Relaxed surfaces of PPd4 (P-421c)

Miller indices refer to the conventional cell with roughly a = 5.1 Å, c = 5.6 Å. A slab's termination, or an adsorbate's site, needn't be the most stable one. Unless it was free, the lattice is the bulk crystal's, which may come from another functional.

A (110) slab with C added as an adsorbate (1 C, 4 P and 16 Pd atoms), relaxed in RPBE with the first 10 atoms held:
21
Lattice="5.692 0 0 0 7.3451 0 0 0 20.5505" pbc="T T F"
Pd 4.694 1.439 5.936
Pd 1.848 2.234 5.936
P 2.777 0.036 6.418
P 5.623 3.636 6.418
Pd 1.795 5.222 6.622
Pd 4.641 5.796 6.622
Pd 0.893 0.435 7.834
Pd 3.739 3.238 7.834
Pd 3.739 0.435 8.488
Pd 0.893 3.238 8.488
Pd 2.014 5.752 9.437
Pd 4.876 5.199 9.624
P 0.045 0.018 10
P 3.005 3.599 10.01
Pd 1.929 1.533 10.473
Pd 4.824 2.151 10.548
Pd 3.588 6.956 11.537
Pd 1.185 4.074 11.553
Pd 0.8 6.736 12.131
Pd 3.94 4.297 12.192
C 2.401 5.556 12.287

A (110) slab with C added as an adsorbate (1 C, 4 P and 16 Pd atoms), relaxed in RPBE with the first 10 atoms held:
21
Lattice="5.692 0 0 0 7.3451 0 0 0 20.5505" pbc="T T F"
Pd 3.741 4.313 6.042
Pd 0.895 6.704 6.042
Pd 0.969 3.98 6.634
Pd 3.815 7.037 6.634
Pd 1.953 1.509 7.618
Pd 4.799 2.163 7.618
P 0 0 8.053
P 2.846 3.673 8.053
Pd 4.799 5.182 8.488
Pd 1.953 5.836 8.488
Pd 3.737 0.41 9.537
Pd 0.846 3.272 9.654
Pd 0.883 0.433 10.248
Pd 3.71 3.197 10.195
Pd 4.687 5.804 11.388
Pd 1.942 5.17 11.465
C 0.642 3.602 11.648
P 2.809 7.335 11.616
Pd 4.724 1.258 12.169
Pd 1.996 2.17 12.178
P 4.724 3.628 12.353

A (110) slab (4 P and 16 Pd atoms), relaxed in RPBE with the first 10 atoms held:
20
Lattice="5.692 0 0 0 7.3451 0 0 0 20.5505" pbc="T T F"
Pd 4.694 1.439 5.936
Pd 1.848 2.234 5.936
P 2.777 0.036 6.418
P 5.623 3.636 6.418
Pd 1.795 5.222 6.622
Pd 4.641 5.796 6.622
Pd 0.893 0.435 7.834
Pd 3.739 3.238 7.834
Pd 3.739 0.435 8.488
Pd 0.893 3.238 8.488
Pd 4.971 5.276 9.446
Pd 2.124 5.74 9.445
P 0.146 0.013 10.088
P 2.998 3.661 10.091
Pd 2.028 1.456 10.44
Pd 4.876 2.215 10.442
Pd 1.099 3.958 11.384
Pd 3.936 7.057 11.381
Pd 3.94 4.411 12.015
Pd 1.081 6.605 12.012
